Relaxed surfaces of Th2CrN3 (Immm)

Miller indices refer to the conventional cell with roughly a = 3.8 Å, b = 3.5 Å, c = 12.8 Å. A slab's termination, or an adsorbate's site, needn't be the most stable one. Unless it was free, the lattice is the bulk crystal's, which may come from another functional.

A (001) slab (4 Cr, 12 N and 8 Th atoms), relaxed in PBEsol:
24
Lattice="5.1683 0 0 -0.4651 5.1496 0 0 0 26.1489" pbc="T T F"
N 0 0 7.846
N 2.352 2.575 7.846
Th 2.584 0 8.09
Th -0.233 2.575 8.09
Cr 0 0 9.892
N 3.76 1.287 9.866
Cr 2.352 2.575 9.892
N 0.943 3.862 9.866
Th 2.584 0 11.74
Th -0.233 2.575 11.74
N 0 0 11.992
N 2.352 2.575 11.992
N 2.584 0 14.157
N -0.233 2.575 14.157
Th 0 0 14.409
Th 2.352 2.575 14.409
Cr 2.584 0 16.257
N 1.176 1.287 16.283
Cr -0.233 2.575 16.257
N 3.527 3.862 16.283
Th 0 0 18.059
Th 2.352 2.575 18.059
N 2.584 0 18.303
N -0.233 2.575 18.303

A (013) slab (8 Cr, 24 N and 16 Th atoms), relaxed in PBEsol:
48
Lattice="7.6324 0 0 1.9058 8.2331 0 0 0 26.4346" pbc="T T F"
N 3.814 5.848 8.289
N 7.63 5.848 8.289
Th 1.906 4.748 8.936
Th 5.723 4.748 8.936
N 1.908 2.125 9.224
N 5.724 2.125 9.224
Th 3.813 7.858 9.338
Th 7.629 7.858 9.338
Cr 3.816 2.153 9.419
Cr 7.632 2.153 9.419
N 1.906 6.617 10.503
N 5.722 6.617 10.503
N 3.815 3.82 10.608
N 7.632 3.82 10.608
Th 1.908 2.541 11.717
Th 5.724 2.541 11.717
N 1.908 0.009 11.816
Cr 3.816 0.046 11.795
N 5.724 0.009 11.816
Cr 7.632 0.046 11.795
Th 3.814 5.722 12.055
Th 7.631 5.722 12.055
N 3.816 1.57 13.195
N 7.632 1.57 13.195
N 1.908 4.447 13.24
N 5.724 4.447 13.24
Th 1.909 0.296 14.38
Th 5.725 0.296 14.38
Cr 1.908 5.972 14.64
N 3.816 6.008 14.619
Cr 5.724 5.972 14.64
N 7.632 6.008 14.619
Th 3.816 3.477 14.718
Th 7.632 3.477 14.718
N 1.908 2.198 15.826
N 5.724 2.198 15.826
N 1.907 7.634 15.931
N 5.723 7.634 15.931
Cr 1.908 3.865 17.016
Cr 5.724 3.865 17.016
Th 3.816 6.393 17.097
Th 7.632 6.393 17.097
N 3.815 3.892 17.21
N 7.632 3.892 17.21
Th 3.817 1.27 17.499
Th 7.633 1.27 17.499
N 1.909 0.169 18.146
N 5.725 0.169 18.146

A (110) slab (12 Cr, 36 N and 24 Th atoms), relaxed in PBEsol:
72
Lattice="5.1705 0 0 0 12.7161 0 0 0 31.0619" pbc="T T F"
N 4.026 0 8.162
Th 4.901 1.843 9.111
Th 4.901 10.873 9.111
Cr 2.47 0 9.165
N 2.413 2.134 9.243
N 5.049 4.299 9.186
Th 2.306 4.457 9.174
Cr 5.008 6.358 9.199
Th 2.306 8.259 9.174
N 5.049 8.417 9.186
N 2.413 10.582 9.243
N 0.932 0 10.346
N 3.488 6.358 10.324
Cr 4.666 0 11.628
N 4.696 2.085 11.628
N 2.099 4.27 11.585
Cr 2.06 6.358 11.599
N 2.099 8.446 11.585
N 4.696 10.631 11.628
Th 2.099 1.816 11.691
Th 4.688 4.522 11.688
Th 4.688 8.194 11.688
Th 2.099 10.9 11.691
N 0.715 6.358 12.949
N 3.297 0 12.971
Th 4.471 1.836 14.248
Th 1.889 4.519 14.241
Th 1.889 8.197 14.241
Th 4.471 10.88 14.248
Cr 1.895 0 14.271
N 1.885 2.087 14.269
N 4.47 4.272 14.25
Cr 4.489 6.358 14.252
N 4.47 8.444 14.25
N 1.885 10.629 14.269
N 0.475 0 15.542
N 3.067 6.358 15.519
Cr 4.223 0 16.808
Th 1.653 1.839 16.819
N 4.242 2.086 16.81
N 1.657 4.271 16.791
Th 4.241 4.522 16.812
Cr 1.646 6.358 16.789
Th 4.241 8.194 16.812
N 1.657 8.445 16.791
N 4.242 10.63 16.81
Th 1.653 10.877 16.819
N 2.826 0 18.111
N 0.244 6.358 18.089
Th 4.024 1.836 19.372
N 4.016 4.273 19.432
Th 1.443 4.542 19.369
Cr 4.046 6.358 19.432
Th 1.443 8.174 19.369
N 4.016 8.443 19.432
Th 4.024 10.88 19.372
Cr 1.481 0 19.461
N 1.443 2.088 19.476
N 1.443 10.628 19.476
N 0.054 0 20.736
N 2.609 6.358 20.714
N 1.128 4.224 21.817
N 1.128 8.492 21.817
Cr 3.704 0 21.861
Th 1.235 1.901 21.887
N 3.663 2.059 21.874
Th 3.811 4.515 21.949
Cr 1.071 6.358 21.895
Th 3.811 8.201 21.949
N 3.663 10.657 21.874
Th 1.235 10.815 21.887
N 4.686 6.358 22.898

A (015) slab (10 Cr, 30 N and 20 Th atoms), relaxed in PBEsol:
60
Lattice="7.6324 0 0 -1.9119 10.7899 0 0 0 24.755" pbc="T T F"
Th 1.904 5.903 7.93
Th 5.72 5.903 7.93
N 1.907 1.336 8.332
N 5.723 1.336 8.332
N 1.904 8.263 8.3
N 5.72 8.263 8.3
Cr -0.004 8.275 8.5
Cr 3.812 8.275 8.5
N -0.003 4.577 8.58
N 3.813 4.577 8.58
Th -0.001 0.143 8.688
Th 3.816 0.143 8.688
Th 1.907 3.072 9.793
Th 5.723 3.072 9.793
N -0.004 9.615 10.054
N 3.813 9.615 10.054
Cr -0.003 5.717 10.277
N 1.905 5.661 10.283
Cr 3.813 5.717 10.277
N 5.721 5.661 10.283
N -0.001 1.572 10.68
N 3.815 1.572 10.68
Th 1.904 8.14 10.832
Th 5.721 8.14 10.832
Th 1.907 0.351 11.933
Th 5.724 0.351 11.933
N -0.004 6.825 12.01
N 3.812 6.825 12.01
Cr -0.002 2.817 12.377
N 1.907 2.817 12.377
Cr 3.815 2.817 12.377
N 5.723 2.817 12.377
N 1.905 9.599 12.745
N 5.721 9.599 12.745
Th 1.906 5.284 12.822
Th 5.722 5.284 12.822
Th -0.003 8.285 13.923
Th 3.813 8.285 13.923
N -0.002 4.063 14.075
N 3.814 4.063 14.075
Cr 1.905 10.708 14.478
Cr 5.721 10.708 14.478
N -0.003 10.764 14.472
N 3.813 10.764 14.472
N 1.905 6.81 14.701
N 5.721 6.81 14.701
Th 1.907 2.563 14.962
Th 5.723 2.563 14.962
Th -0.002 5.491 16.067
Th 3.814 5.491 16.067
N 0 1.058 16.175
N 3.816 1.058 16.175
Cr 1.905 8.149 16.255
Cr 5.722 8.149 16.255
N 1.906 4.299 16.423
N 5.722 4.299 16.423
N -0.003 8.161 16.455
N 3.813 8.161 16.455
Th -0.003 10.521 16.825
Th 3.813 10.521 16.825
